Relaxed structures from a DFT study of CH3C(CH2)NCHC adsorbed on Si-terminated CoSi2(111)

They can include metastable forms and reference structures, such as a clean host or a free molecule. Learned potentials proposed many of the starting structures, and made any amorphous part.

A slab (C5Co36H6NSi72), relaxed in rev-vdW-DF2 with the first 54 atoms held:
120
Lattice="11.3475 0 0 -5.6737 9.8272 0 0 0 27.5" pbc="T T F"
Si 0 2.184 6
Si 3.783 2.184 6
Si 7.565 2.184 6
Si -1.891 5.46 6
Si 1.891 5.46 6
Si 5.674 5.46 6
Si -3.782 8.735 6
Si 0 8.735 6
Si 3.783 8.735 6
Co 1.891 1.092 6.772
Co 5.674 1.092 6.772
Co 9.456 1.092 6.772
Co 0 4.368 6.772
Co 3.783 4.368 6.772
Co 7.565 4.368 6.772
Co -1.891 7.643 6.772
Co 1.891 7.643 6.772
Co 5.674 7.643 6.772
Si 0 0 7.544
Si 3.783 0 7.544
Si 7.565 0 7.544
Si -1.891 3.276 7.544
Si 1.891 3.276 7.544
Si 5.674 3.276 7.544
Si -3.783 6.552 7.544
Si 0 6.552 7.544
Si 3.783 6.552 7.544
Si 1.891 1.092 9.088
Si 5.674 1.092 9.088
Si 9.456 1.092 9.088
Si 0 4.368 9.088
Si 3.783 4.368 9.088
Si 7.565 4.368 9.088
Si -1.891 7.643 9.088
Si 1.891 7.643 9.088
Si 5.674 7.643 9.088
Co 0 0 9.861
Co 3.783 0 9.861
Co 7.565 0 9.861
Co -1.891 3.276 9.861
Co 1.891 3.276 9.861
Co 5.674 3.276 9.861
Co -3.783 6.552 9.861
Co 0 6.552 9.861
Co 3.783 6.552 9.861
Si 0 2.184 10.633
Si 3.783 2.184 10.633
Si 7.565 2.184 10.633
Si -1.891 5.46 10.633
Si 1.891 5.46 10.633
Si 5.674 5.46 10.633
Si -3.782 8.735 10.633
Si 0 8.735 10.633
Si 3.783 8.735 10.633
Si -1.862 3.263 12.174
Si 1.915 3.282 12.198
Si 5.701 3.264 12.185
Si -3.755 6.538 12.187
Si 0.028 6.539 12.191
Si 3.806 6.534 12.193
Si -5.656 9.802 12.195
Si -1.851 9.806 12.194
Si 1.923 9.804 12.191
Co 0.022 2.164 12.928
Co 3.808 2.173 12.931
Co 7.592 2.171 12.92
Co -1.87 5.444 12.938
Co 5.696 5.447 12.933
Co -3.754 8.723 12.935
Co 1.916 5.473 12.969
Co 0.043 8.715 12.965
Co 3.796 8.705 12.951
Si 1.907 1.083 13.701
Si 5.692 1.082 13.696
Si 9.474 1.078 13.695
Si 0.018 4.354 13.698
Si 3.797 4.363 13.718
Si 7.582 4.354 13.688
Si -1.867 7.625 13.697
Si 5.697 7.63 13.715
Si 1.915 7.637 13.805
Si 0.002 2.186 15.238
Si 3.803 2.182 15.239
Si 7.552 2.19 15.195
Si -1.899 5.422 15.244
Si 5.708 5.44 15.238
Si -3.75 8.722 15.249
Si 1.882 5.486 15.299
Si 0.038 8.729 15.281
Si 3.805 8.722 15.263
Co 1.901 1.086 16.005
Co 5.678 1.089 16.006
Co 9.476 1.093 15.998
Co 7.579 4.333 15.996
Co 0.004 4.358 16.028
Co 3.785 4.378 16.026
Co -1.853 7.621 15.991
Co 5.703 7.637 16.027
Co 1.935 7.677 16.247
Si 7.587 0.104 16.599
Si 1.93 3.249 16.637
Si 0.021 0 16.665
Si 5.671 3.278 16.689
Si -3.753 6.533 16.68
Si -0.001 6.537 16.702
Si 3.868 6.524 16.672
Si -1.894 9.814 16.68
Si 9.373 3.177 16.846
C -0.79 4.171 17.803
C 1.821 7.882 18.392
N 0.299 6.086 18.485
H 1.071 8.678 18.583
C -0.491 4.967 18.848
H 2.772 8.214 18.834
C 1.311 6.672 19.068
H -0.878 4.906 19.869
H 3.014 6.147 20.218
C 1.918 6.151 20.324
H 1.57 5.136 20.556
H 1.685 6.817 21.172

A slab (C5Co36H6NSi72), relaxed in rev-vdW-DF2 with the first 54 atoms held:
120
Lattice="11.3475 0 0 -5.6737 9.8272 0 0 0 27.5" pbc="T T F"
Si 0 2.184 6
Si 3.783 2.184 6
Si 7.565 2.184 6
Si -1.891 5.46 6
Si 1.891 5.46 6
Si 5.674 5.46 6
Si -3.782 8.735 6
Si 0 8.735 6
Si 3.783 8.735 6
Co 1.891 1.092 6.772
Co 5.674 1.092 6.772
Co 9.456 1.092 6.772
Co 0 4.368 6.772
Co 3.783 4.368 6.772
Co 7.565 4.368 6.772
Co -1.891 7.643 6.772
Co 1.891 7.643 6.772
Co 5.674 7.643 6.772
Si 0 0 7.544
Si 3.783 0 7.544
Si 7.565 0 7.544
Si -1.891 3.276 7.544
Si 1.891 3.276 7.544
Si 5.674 3.276 7.544
Si -3.783 6.552 7.544
Si 0 6.552 7.544
Si 3.783 6.552 7.544
Si 1.891 1.092 9.088
Si 5.674 1.092 9.088
Si 9.456 1.092 9.088
Si 0 4.368 9.088
Si 3.783 4.368 9.088
Si 7.565 4.368 9.088
Si -1.891 7.643 9.088
Si 1.891 7.643 9.088
Si 5.674 7.643 9.088
Co 0 0 9.861
Co 3.783 0 9.861
Co 7.565 0 9.861
Co -1.891 3.276 9.861
Co 1.891 3.276 9.861
Co 5.674 3.276 9.861
Co -3.783 6.552 9.861
Co 0 6.552 9.861
Co 3.783 6.552 9.861
Si 0 2.184 10.633
Si 3.783 2.184 10.633
Si 7.565 2.184 10.633
Si -1.891 5.46 10.633
Si 1.891 5.46 10.633
Si 5.674 5.46 10.633
Si -3.782 8.735 10.633
Si 0 8.735 10.633
Si 3.783 8.735 10.633
Si 3.804 0.005 12.195
Si -1.868 3.264 12.189
Si 1.916 3.262 12.19
Si 5.699 3.266 12.188
Si -3.758 6.524 12.197
Si 0.035 6.524 12.195
Si 3.815 6.53 12.191
Si -5.644 9.813 12.173
Si 1.914 9.815 12.187
Co 0.016 2.171 12.935
Co 7.581 2.174 12.934
Co -1.86 5.442 12.943
Co -3.759 8.711 12.93
Co 0.02 8.719 12.925
Co 3.808 8.723 12.922
Co 3.81 2.202 12.962
Co 1.931 5.437 12.963
Co 5.693 5.439 12.958
Si 1.91 1.08 13.681
Si 5.687 1.084 13.703
Si 9.472 1.081 13.692
Si 0.028 4.347 13.722
Si 7.585 4.354 13.724
Si -1.876 7.628 13.708
Si 1.907 7.634 13.692
Si 5.69 7.634 13.705
Si 3.808 4.369 13.785
Si -0.005 2.145 15.241
Si 7.613 2.15 15.237
Si -3.777 8.728 15.244
Si 0.005 8.736 15.231
Si 3.764 8.74 15.2
Si 3.786 2.203 15.277
Si -1.86 5.425 15.261
Si 1.917 5.457 15.278
Si 5.716 5.453 15.268
Co 1.897 1.078 15.993
Co 5.68 1.107 16.004
Co 9.481 1.053 16.006
Co 0.048 4.329 16.032
Co 7.581 4.33 16.037
Co -1.883 7.62 16.014
Co 1.87 7.648 15.998
Co 5.695 7.657 16.016
Co 3.816 4.43 16.167
Si 3.778 6.702 16.613
Si -1.849 9.799 16.621
Si 7.555 0.003 16.676
Si 1.922 3.249 16.719
Si -1.861 3.254 16.698
Si -3.768 6.533 16.672
Si -0.007 6.531 16.696
Si 5.718 3.227 16.753
Si 5.607 9.752 16.879
C 1.167 0.9 17.802
H 3.819 4.799 17.884
C 4.519 3.925 18.227
N 2.497 2.689 18.434
C 1.593 1.651 18.834
C 3.683 2.96 18.936
H 5.251 4.448 18.861
H 1.27 1.614 19.878
H 3.839 1.209 20.157
C 4.186 2.254 20.151
H 5.283 2.272 20.179
H 3.811 2.739 21.068

A slab (C5Co36H6NSi72), relaxed in rev-vdW-DF2 with the first 54 atoms held:
120
Lattice="11.3475 0 0 -5.6737 9.8272 0 0 0 27.5" pbc="T T F"
Si 0 2.184 6
Si 3.783 2.184 6
Si 7.565 2.184 6
Si -1.891 5.46 6
Si 1.891 5.46 6
Si 5.674 5.46 6
Si -3.782 8.735 6
Si 0 8.735 6
Si 3.783 8.735 6
Co 1.891 1.092 6.772
Co 5.674 1.092 6.772
Co 9.456 1.092 6.772
Co 0 4.368 6.772
Co 3.783 4.368 6.772
Co 7.565 4.368 6.772
Co -1.891 7.643 6.772
Co 1.891 7.643 6.772
Co 5.674 7.643 6.772
Si 0 0 7.544
Si 3.783 0 7.544
Si 7.565 0 7.544
Si -1.891 3.276 7.544
Si 1.891 3.276 7.544
Si 5.674 3.276 7.544
Si -3.783 6.552 7.544
Si 0 6.552 7.544
Si 3.783 6.552 7.544
Si 1.891 1.092 9.088
Si 5.674 1.092 9.088
Si 9.456 1.092 9.088
Si 0 4.368 9.088
Si 3.783 4.368 9.088
Si 7.565 4.368 9.088
Si -1.891 7.643 9.088
Si 1.891 7.643 9.088
Si 5.674 7.643 9.088
Co 0 0 9.861
Co 3.783 0 9.861
Co 7.565 0 9.861
Co -1.891 3.276 9.861
Co 1.891 3.276 9.861
Co 5.674 3.276 9.861
Co -3.783 6.552 9.861
Co 0 6.552 9.861
Co 3.783 6.552 9.861
Si 0 2.184 10.633
Si 3.783 2.184 10.633
Si 7.565 2.184 10.633
Si -1.891 5.46 10.633
Si 1.891 5.46 10.633
Si 5.674 5.46 10.633
Si -3.782 8.735 10.633
Si 0 8.735 10.633
Si 3.783 8.735 10.633
Si -1.863 3.248 12.184
Si 1.912 3.256 12.194
Si 5.705 3.254 12.191
Si -3.756 6.531 12.189
Si 0.025 6.534 12.189
Si 3.808 6.55 12.191
Si -5.648 9.814 12.178
Si -1.865 9.812 12.19
Si 1.923 9.813 12.194
Co 3.81 2.17 12.94
Co 7.59 2.165 12.948
Co -1.866 5.437 12.945
Co 5.691 5.444 12.925
Co 1.916 5.452 12.934
Co -3.757 8.717 12.94
Co 0.022 8.719 12.938
Co 3.812 8.733 12.948
Co 0.022 2.159 12.964
Si 1.912 1.074 13.696
Si 5.697 1.079 13.713
Si 0.022 4.351 13.687
Si 3.799 4.357 13.701
Si 7.584 4.354 13.686
Si -1.867 7.623 13.7
Si 1.918 7.639 13.708
Si 5.695 7.632 13.694
Si 9.473 1.09 13.755
Si 1.914 5.466 15.247
Si 5.678 5.461 15.231
Si -3.733 8.703 15.24
Si 0.017 8.725 15.249
Si -0.004 2.151 15.288
Si 3.794 2.169 15.251
Si 7.593 2.175 15.278
Si -1.879 5.43 15.27
Si 3.82 8.767 15.255
Co 1.899 1.06 15.993
Co 5.685 1.087 16.022
Co 0.027 4.353 15.964
Co 3.796 4.365 16.006
Co 7.555 4.357 15.967
Co -1.862 7.62 16.009
Co 1.932 7.657 16.014
Co 5.691 7.65 15.99
Co 9.43 1.127 16.147
Si 1.912 3.268 16.636
Si 7.564 6.536 16.642
Si 5.666 3.28 16.654
Si 0.04 6.546 16.661
Si 3.801 6.543 16.668
Si -1.877 9.818 16.674
Si 1.854 9.809 16.691
Si -1.904 3.339 16.824
Si -5.593 9.766 16.796
C 10.166 0.728 17.868
C -1.751 3.622 18.746
H -1.914 4.695 18.928
H -0.714 3.347 18.988
C 9.908 0.828 19.197
H 6.884 3.975 19.183
C 8.627 2.765 19.492
N 8.848 1.519 19.741
H 10.5 0.254 19.923
C 7.371 3.406 19.993
H 6.678 2.656 20.39
H 7.616 4.136 20.782

A slab (C5Co36H6NSi72), relaxed in rev-vdW-DF2 with the first 54 atoms held:
120
Lattice="11.3475 0 0 -5.6737 9.8272 0 0 0 27.5" pbc="T T F"
Si 0 2.184 6
Si 3.783 2.184 6
Si 7.565 2.184 6
Si -1.891 5.46 6
Si 1.891 5.46 6
Si 5.674 5.46 6
Si -3.782 8.735 6
Si 0 8.735 6
Si 3.783 8.735 6
Co 1.891 1.092 6.772
Co 5.674 1.092 6.772
Co 9.456 1.092 6.772
Co 0 4.368 6.772
Co 3.783 4.368 6.772
Co 7.565 4.368 6.772
Co -1.891 7.643 6.772
Co 1.891 7.643 6.772
Co 5.674 7.643 6.772
Si 0 0 7.544
Si 3.783 0 7.544
Si 7.565 0 7.544
Si -1.891 3.276 7.544
Si 1.891 3.276 7.544
Si 5.674 3.276 7.544
Si -3.783 6.552 7.544
Si 0 6.552 7.544
Si 3.783 6.552 7.544
Si 1.891 1.092 9.088
Si 5.674 1.092 9.088
Si 9.456 1.092 9.088
Si 0 4.368 9.088
Si 3.783 4.368 9.088
Si 7.565 4.368 9.088
Si -1.891 7.643 9.088
Si 1.891 7.643 9.088
Si 5.674 7.643 9.088
Co 0 0 9.861
Co 3.783 0 9.861
Co 7.565 0 9.861
Co -1.891 3.276 9.861
Co 1.891 3.276 9.861
Co 5.674 3.276 9.861
Co -3.783 6.552 9.861
Co 0 6.552 9.861
Co 3.783 6.552 9.861
Si 0 2.184 10.633
Si 3.783 2.184 10.633
Si 7.565 2.184 10.633
Si -1.891 5.46 10.633
Si 1.891 5.46 10.633
Si 5.674 5.46 10.633
Si -3.782 8.735 10.633
Si 0 8.735 10.633
Si 3.783 8.735 10.633
Si -1.859 3.258 12.18
Si 1.916 3.256 12.194
Si 5.707 3.262 12.194
Si -3.756 6.534 12.197
Si 0.017 6.527 12.18
Si 3.822 6.535 12.177
Si -5.629 9.801 12.198
Si -1.872 9.807 12.189
Si 1.928 9.81 12.189
Co 0.023 2.155 12.942
Co 3.808 2.167 12.927
Co 7.596 2.164 12.948
Co -1.877 5.441 12.949
Co 1.921 5.446 12.929
Co 0.01 8.721 12.93
Co 3.825 8.722 12.949
Co 5.699 5.446 12.953
Co -3.746 8.711 12.956
Si 1.908 7.631 13.614
Si 1.911 1.075 13.715
Si 5.688 1.081 13.692
Si 9.48 1.082 13.722
Si 0.024 4.354 13.687
Si 3.799 4.36 13.7
Si 7.584 4.353 13.712
Si -1.862 7.618 13.742
Si 5.699 7.628 13.736
Si 3.804 2.182 15.234
Si 7.562 2.17 15.247
Si 0.005 8.751 15.243
Si 0.02 2.188 15.261
Si -1.873 5.421 15.26
Si 5.715 5.442 15.28
Si 1.914 5.47 15.26
Si -3.728 8.694 15.28
Si 3.853 8.747 15.274
Co 1.924 7.694 15.849
Co 1.917 1.067 16.019
Co 5.667 1.096 16
Co 9.493 1.121 16.042
Co 7.603 4.334 16.023
Co 0.035 4.378 16.003
Co 3.802 4.385 15.996
Co -1.803 7.59 16.074
Co 5.698 7.616 16.054
Si 7.573 0.029 16.593
Si 1.954 3.249 16.619
Si 5.668 3.28 16.679
Si -3.741 6.543 16.708
Si -5.646 9.816 16.686
Si -1.875 9.803 16.709
Si 0.157 6.574 16.773
Si 3.747 6.556 16.785
Si 9.424 3.234 16.89
C -0.681 4.216 17.806
N 0.765 5.93 18.496
C 3.037 6.874 18.644
H 2.698 7.918 18.608
C -0.234 4.945 18.841
C 1.975 5.929 19.026
H 3.893 6.785 19.328
H 1.701 3.983 19.934
H 3.39 4.59 19.895
H -0.59 4.931 19.875
C 2.336 4.874 20.028
H 2.23 5.273 21.051

A slab (C5Co36H6NSi72), relaxed in rev-vdW-DF2 with the first 54 atoms held:
120
Lattice="11.3475 0 0 -5.6737 9.8272 0 0 0 27.5" pbc="T T F"
Si 0 2.184 6
Si 3.783 2.184 6
Si 7.565 2.184 6
Si -1.891 5.46 6
Si 1.891 5.46 6
Si 5.674 5.46 6
Si -3.782 8.735 6
Si 0 8.735 6
Si 3.783 8.735 6
Co 1.891 1.092 6.772
Co 5.674 1.092 6.772
Co 9.456 1.092 6.772
Co 0 4.368 6.772
Co 3.783 4.368 6.772
Co 7.565 4.368 6.772
Co -1.891 7.643 6.772
Co 1.891 7.643 6.772
Co 5.674 7.643 6.772
Si 0 0 7.544
Si 3.783 0 7.544
Si 7.565 0 7.544
Si -1.891 3.276 7.544
Si 1.891 3.276 7.544
Si 5.674 3.276 7.544
Si -3.783 6.552 7.544
Si 0 6.552 7.544
Si 3.783 6.552 7.544
Si 1.891 1.092 9.088
Si 5.674 1.092 9.088
Si 9.456 1.092 9.088
Si 0 4.368 9.088
Si 3.783 4.368 9.088
Si 7.565 4.368 9.088
Si -1.891 7.643 9.088
Si 1.891 7.643 9.088
Si 5.674 7.643 9.088
Co 0 0 9.861
Co 3.783 0 9.861
Co 7.565 0 9.861
Co -1.891 3.276 9.861
Co 1.891 3.276 9.861
Co 5.674 3.276 9.861
Co -3.783 6.552 9.861
Co 0 6.552 9.861
Co 3.783 6.552 9.861
Si 0 2.184 10.633
Si 3.783 2.184 10.633
Si 7.565 2.184 10.633
Si -1.891 5.46 10.633
Si 1.891 5.46 10.633
Si 5.674 5.46 10.633
Si -3.782 8.735 10.633
Si 0 8.735 10.633
Si 3.783 8.735 10.633
Si -1.868 3.257 12.192
Si 1.917 3.258 12.189
Si 5.695 3.257 12.192
Si -3.762 6.535 12.186
Si 0.024 6.533 12.19
Si 3.814 6.54 12.195
Si -5.648 9.81 12.179
Si -1.868 9.803 12.194
Si 1.925 9.802 12.191
Co 0.023 2.166 12.942
Co 3.803 2.164 12.943
Co 7.583 2.163 12.927
Co -1.874 5.446 12.947
Co 1.91 5.446 12.936
Co 5.696 5.44 12.939
Co -3.769 8.719 12.947
Co 0.03 8.714 12.941
Co 3.815 8.725 12.951
Si 1.903 1.076 13.705
Si 5.691 1.075 13.707
Si 9.473 1.081 13.707
Si 0.016 4.359 13.699
Si 3.799 4.356 13.706
Si 7.58 4.355 13.702
Si -1.878 7.635 13.689
Si 1.921 7.633 13.713
Si 5.696 7.623 13.733
Si 0.018 2.199 15.238
Si 7.58 2.163 15.233
Si 1.909 5.443 15.245
Si 3.796 2.165 15.256
Si -1.878 5.442 15.273
Si 5.69 5.445 15.261
Si -3.776 8.721 15.254
Si 0.024 8.713 15.255
Si 3.841 8.726 15.266
Co 1.878 1.076 16.006
Co 5.694 1.079 16.014
Co 9.47 1.082 16.015
Co 3.8 4.343 16.012
Co 7.579 4.337 15.999
Co 0.02 4.363 16.006
Co -1.887 7.629 15.972
Co 1.932 7.641 16.018
Co 5.722 7.594 16.095
Si 3.8 0 16.631
Si -1.88 3.264 16.647
Si 1.906 3.271 16.681
Si 5.69 3.257 16.683
Si 3.771 6.503 16.661
Si 0.025 6.553 16.675
Si 1.898 9.82 16.678
Si -0.044 0.102 16.837
Si 7.58 6.459 16.788
C 6.041 8.44 17.785
N -3.667 6.944 18.552
C -4.413 8.072 18.758
H 8.188 4.438 19.132
C -2.688 6.481 19.469
H -1.452 8.241 19.462
C -2.51 5.158 19.628
H -4.224 8.665 19.657
C -1.874 7.521 20.183
H -1.719 4.781 20.274
H -1.054 7.046 20.735
H -2.478 8.092 20.906
